Relaxed structures: P-3m1 BaMg2P2(0001) on P63/mmc BaAgSb(0001)

8 cells of BaMg2P2(0001) on 6 of BaAgSb(0001), with [11-20] along [01-10]; the film is strained by −3.6% and −3.6% in the plane and +2.0% along its normal. The learned potential PET-MAD placed the film on the substrate, for up to three pairs of terminations. DFT then relaxed up to 6 Å on each side of the interface, with the rest of the substrate held and the rest of the film rigid, and the same atoms of each slab alone.

The strained slab of P-3m1 BaMg2P2(0001) alone (24 Ba, 48 Mg and 48 P atoms), relaxed in r2SCAN+rVV10:
120
Lattice="-7.2661 -4.1951 0 7.2661 -12.5853 0 0 0 34.56" pbc="T T F"
Mg 2.137 -12.142 6.725
Mg -1.496 -10.044 6.724
Mg 5.77 -10.044 6.725
Mg 2.137 -7.946 6.725
Mg -1.496 -5.849 6.724
Mg -5.129 -3.751 6.725
Mg 2.137 -3.751 6.725
Mg -1.496 -1.654 6.725
P 0.926 -14.239 7.352
P 4.559 -12.142 7.352
P 0.926 -10.044 7.351
P -2.707 -7.946 7.351
P 4.559 -7.947 7.351
P 0.926 -5.849 7.352
P -2.707 -3.752 7.352
P 0.926 -1.654 7.351
Ba 3.349 -14.241 9.551
Ba -0.284 -12.143 9.55
Ba 6.982 -12.143 9.551
Ba 3.349 -10.046 9.551
Ba -0.284 -7.948 9.551
Ba -3.917 -5.85 9.551
Ba 3.349 -5.851 9.552
Ba -0.284 -3.753 9.551
P 2.139 -12.142 11.701
P -1.494 -10.045 11.701
P 5.772 -10.045 11.701
P 2.139 -7.947 11.701
P -1.494 -5.85 11.701
P -5.127 -3.752 11.701
P 2.139 -3.752 11.701
P -1.494 -1.655 11.701
Mg 0.927 -14.241 12.484
Mg 4.56 -12.143 12.484
Mg 0.927 -10.046 12.484
Mg -2.706 -7.948 12.484
Mg 4.56 -7.948 12.484
Mg 0.927 -5.851 12.484
Mg -2.706 -3.753 12.484
Mg 0.927 -1.656 12.484
Mg 2.136 -12.143 14.348
Mg -1.497 -10.046 14.348
Mg 5.769 -10.046 14.348
Mg 2.136 -7.948 14.348
Mg -1.497 -5.851 14.348
Mg -5.13 -3.753 14.348
Mg 2.136 -3.753 14.348
Mg -1.497 -1.656 14.348
P 0.926 -14.24 15.132
P 4.559 -12.143 15.132
P 0.926 -10.045 15.132
P -2.707 -7.948 15.132
P 4.559 -7.948 15.132
P 0.926 -5.85 15.132
P -2.707 -3.753 15.132
P 0.926 -1.655 15.132
Ba 3.349 -14.24 17.279
Ba -0.284 -12.142 17.279
Ba 6.982 -12.142 17.279
Ba 3.349 -10.045 17.279
Ba -0.284 -7.947 17.279
Ba -3.917 -5.85 17.279
Ba 3.349 -5.85 17.279
Ba -0.284 -3.752 17.279
P 2.139 -12.142 19.428
P -1.494 -10.045 19.428
P 5.772 -10.045 19.428
P 2.139 -7.947 19.428
P -1.494 -5.85 19.428
P -5.127 -3.752 19.428
P 2.139 -3.752 19.428
P -1.494 -1.655 19.428
Mg 0.927 -14.241 20.211
Mg 4.56 -12.143 20.211
Mg 0.927 -10.046 20.211
Mg -2.706 -7.948 20.211
Mg 4.56 -7.948 20.211
Mg 0.927 -5.851 20.211
Mg -2.706 -3.753 20.211
Mg 0.927 -1.656 20.211
Mg 2.136 -12.143 22.075
Mg -1.497 -10.046 22.075
Mg 5.769 -10.046 22.075
Mg 2.136 -7.948 22.075
Mg -1.497 -5.851 22.075
Mg -5.13 -3.753 22.075
Mg 2.136 -3.753 22.075
Mg -1.497 -1.656 22.075
P 0.926 -14.24 22.858
P 4.559 -12.143 22.858
P 0.926 -10.045 22.858
P -2.707 -7.948 22.858
P 4.559 -7.948 22.858
P 0.926 -5.85 22.858
P -2.707 -3.753 22.858
P 0.926 -1.655 22.858
Ba 3.35 -14.238 24.991
Ba -0.283 -12.141 24.991
Ba 6.983 -12.141 24.991
Ba 3.35 -10.043 24.991
Ba -0.283 -7.946 24.991
Ba -3.916 -5.848 24.991
Ba 3.35 -5.848 24.991
Ba -0.283 -3.751 24.991
P 2.134 -12.146 27.203
P -1.499 -10.048 27.203
P 5.767 -10.048 27.203
P 2.134 -7.951 27.203
P -1.499 -5.853 27.203
P -5.132 -3.756 27.203
P 2.134 -3.756 27.203
P -1.499 -1.658 27.203
Mg 0.921 -14.243 27.831
Mg 4.554 -12.146 27.831
Mg 0.921 -10.048 27.831
Mg -2.712 -7.951 27.831
Mg 4.554 -7.951 27.831
Mg 0.921 -5.853 27.831
Mg -2.712 -3.756 27.831
Mg 0.921 -1.658 27.831
